Relaxed point defects in Cu2Al2SeTe3 (Pmn21)

Each is one defect in a periodic cell, named by the atoms that it adds and removes. Nearby atoms may have rearranged, and its site needn't be the most stable one. Unless it was free, the lattice is the bulk crystal's, which may come from another functional.

One interstitial H atom (Al12Cu12HSe6Te18, charge -1), loosely relaxed in r2SCAN+rVV10:
49
Lattice="0 7.2141 -6.8825 8.2183 0 -6.8825 -8.2183 -7.2141 -6.8825" pbc="T T T"
Se 0.019 1.242 -18.037
Al 1.969 2.484 -17.244
Cu 0.021 -1.033 -17.114
Se -4.074 -1.294 -14.635
Te 0.172 -1.198 -14.576
Te 2.037 2.385 -14.618
Cu -4.098 0.997 -13.889
Al -2.034 -2.386 -13.825
Al 6.069 4.853 -13.812
Al 2.619 -2.541 -13.675
Cu 4.106 1.215 -13.745
Cu 0 -5.939 -13.556
Cu 0.033 1.176 -13.58
Te -4.111 1.216 -11.299
Te -4.103 -6.103 -11.205
Te -6.177 -2.304 -11.209
Te -2.052 -2.308 -11.195
Te 4.111 1.121 -11.198
Se -0.028 1.25 -11.156
Te 2.056 4.891 -11.189
Te 6.206 4.918 -11.181
Te 1.983 -2.244 -11.122
Al -6.241 -4.769 -10.374
Al -1.957 -4.779 -10.371
Al 1.95 2.422 -10.371
Al 6.256 2.44 -10.367
Al -1.981 2.494 -10.375
Cu -4.122 -1.136 -10.276
Cu -0.064 -1.003 -10.208
Cu 4.117 5.961 -10.156
Cu 4.091 -1.252 -10.116
Se -4.096 -0.992 -7.883
Te -2.022 -4.957 -7.77
Te -6.154 -4.925 -7.773
Te -0.179 -1.182 -7.673
Se 4.082 -1.185 -7.705
Te 2.03 2.303 -7.744
Te 6.165 2.335 -7.741
Te -2.046 2.387 -7.747
Te 0.021 6.141 -7.748
Al 2.061 -2.34 -6.951
Cu 4.105 1.107 -6.873
Al 2.162 4.783 -6.941
Al -2.592 -2.559 -6.802
Cu -0.035 1.198 -6.717
H -4.101 -3.238 -6.253
Se 0.012 1.265 -4.301
Te -2.009 -2.232 -4.24
Cu 0.06 -0.995 -3.419

One interstitial H atom (Al12Cu12HSe6Te18, atomic moments summing to 0.7 μB), relaxed in r2SCAN+rVV10:
49
Lattice="0 7.2141 -6.8825 8.2183 0 -6.8825 -8.2183 -7.2141 -6.8825" pbc="T T T"
Se -0.001 1.2 -18.139
Al 1.963 2.395 -17.344
Cu -0.006 -1.045 -17.188
Se -4.144 -1.266 -14.696
Te 2.151 2.321 -14.713
Te 0.046 -0.932 -14.638
Al -2.097 -2.343 -13.897
Al 2.228 -2.338 -13.905
Al 6.103 4.795 -13.853
Cu 4.119 0.908 -13.813
Cu -4.288 0.976 -13.782
Cu -0.037 -5.961 -13.656
Cu -0.093 1.887 -13.545
H -0.323 3.479 -13.184
Te 2.027 -2.352 -11.272
Te -2.082 -2.348 -11.273
Te 2.013 4.871 -11.279
Te -6.191 -2.342 -11.209
Te -4.113 1.041 -11.235
Te 4.086 1.081 -11.249
Se -0.024 1.217 -11.198
Te 6.18 4.884 -11.224
Al -2.001 -4.839 -10.542
Al -6.278 -4.824 -10.425
Cu -0.029 -1.092 -10.429
Al -1.992 2.404 -10.37
Al 1.951 2.414 -10.424
Al 6.234 2.404 -10.435
Cu 4.04 -1.259 -10.17
Cu 4.069 5.919 -10.223
Cu -4.125 -1.307 -10.104
Te -2.287 -5.055 -7.958
Te 0.046 -1.101 -7.878
Te -6.223 -4.841 -7.802
Se 4.159 -1.205 -7.78
Te 2.031 2.315 -7.795
Te 6.15 2.375 -7.807
Te 0.008 6.109 -7.82
Se -3.912 -1.373 -7.72
Te -2.095 2.301 -7.747
Al 2.183 -2.396 -7.027
Cu 4.102 1.093 -6.963
Al 2.133 4.783 -6.956
Al -1.746 -2.746 -6.863
Cu -0.022 1.232 -6.746
Te 4.058 1.052 -4.418
Te -2.107 -2.343 -4.293
Se -0.024 1.194 -4.339
Cu -0.032 -1.097 -3.496

One interstitial H atom (Al24Cu24HSe12Te36, charge +1), relaxed in r2SCAN+rVV10:
97
Lattice="8.2183 7.2141 -6.8825 -8.2183 7.2141 -6.8825 0 14.4283 6.8825" pbc="T T T"
Te -2.047 12.103 -11.219
Te 2.041 12.086 -11.203
Se -0.003 15.629 -11.194
Cu 0 13.358 -10.342
Cu -0.008 20.574 -10.327
Te -6.096 9.569 -7.768
Te -2.187 9.608 -7.815
Te 2.122 9.577 -7.773
Te 6.163 9.556 -7.754
Te 0.001 13.352 -7.785
Te -2.067 16.772 -7.759
Te 2.064 16.773 -7.753
Te -0.004 20.564 -7.771
H -0.303 9.61 -7.724
Se -4.125 13.238 -7.746
Se 4.109 13.221 -7.735
Cu 4.143 8.263 -6.857
Al -6.084 12.045 -6.923
Al 6.075 12.03 -6.929
Al -2.162 12.132 -6.902
Al 2.148 12.068 -6.913
Cu -4.11 15.514 -6.877
Cu 4.106 15.503 -6.877
Al -2.144 19.248 -6.942
Al 2.138 19.251 -6.94
Cu -4.153 8.215 -6.824
Cu 0.075 8.445 -6.687
Cu -0.002 15.707 -6.707
Cu -0.008 22.914 -6.703
Te -2.049 4.863 -4.312
Te 2.039 4.87 -4.316
Te -4.116 8.283 -4.289
Te 4.104 8.288 -4.315
Se -0.008 8.417 -4.293
Te -6.18 12.087 -4.306
Te -2.043 12.086 -4.298
Te 2.036 12.088 -4.301
Te 6.172 12.081 -4.311
Te -4.116 15.501 -4.327
Te 4.107 15.498 -4.327
Se -0.006 15.633 -4.304
Te -2.048 19.29 -4.319
Te 2.043 19.292 -4.315
Te -4.134 22.694 -4.339
Te 4.105 22.705 -4.329
Se -0.009 22.828 -4.29
Al -1.994 24.042 -3.628
Al -6.271 9.614 -3.491
Al -1.981 9.61 -3.48
Al 1.974 9.614 -3.485
Al 6.256 9.608 -3.497
Al -6.261 16.819 -3.498
Al -1.972 16.818 -3.502
Al 1.964 16.817 -3.503
Al 6.25 16.817 -3.502
Cu -0.004 20.549 -3.458
Al 1.969 24.036 -3.546
Cu -0.007 6.131 -3.447
Cu -0.003 13.369 -3.44
Cu -4.113 5.921 -3.253
Cu 4.104 5.933 -3.265
Cu -4.116 13.155 -3.255
Cu 4.11 13.151 -3.254
Cu -4.113 20.346 -3.268
Cu 4.106 20.356 -3.265
Te -0.004 6.129 -0.891
Te -2.068 9.559 -0.865
Te 2.06 9.561 -0.868
Se -4.111 13.223 -0.853
Se 4.109 13.224 -0.853
Te -0.004 13.347 -0.887
Te -6.158 16.768 -0.87
Te -2.07 16.764 -0.876
Te 2.054 16.774 -0.874
Te 6.147 16.775 -0.874
Se -4.112 20.41 -0.865
Se 4.103 20.436 -0.864
Te -0.016 20.544 -0.902
Al -2.147 12.038 -0.051
Al 2.142 12.039 -0.054
Al -6.094 19.242 -0.067
Al 2.151 19.241 -0.056
Al 6.078 19.255 -0.084
Cu -4.113 15.501 0.002
Cu 4.102 15.505 -0.009
Al -2.158 19.226 -0.046
Cu 0.032 1.277 0.165
Cu -0.003 8.484 0.178
Cu -0.007 15.7 0.177
Se -0.005 8.414 2.58
Te -2.046 12.078 2.57
Te 2.038 12.08 2.568
Se -0.011 15.627 2.583
Cu -0.004 13.352 3.429
Al -1.973 16.817 3.385
Al 1.952 16.823 3.366
Te 0.001 13.358 5.982
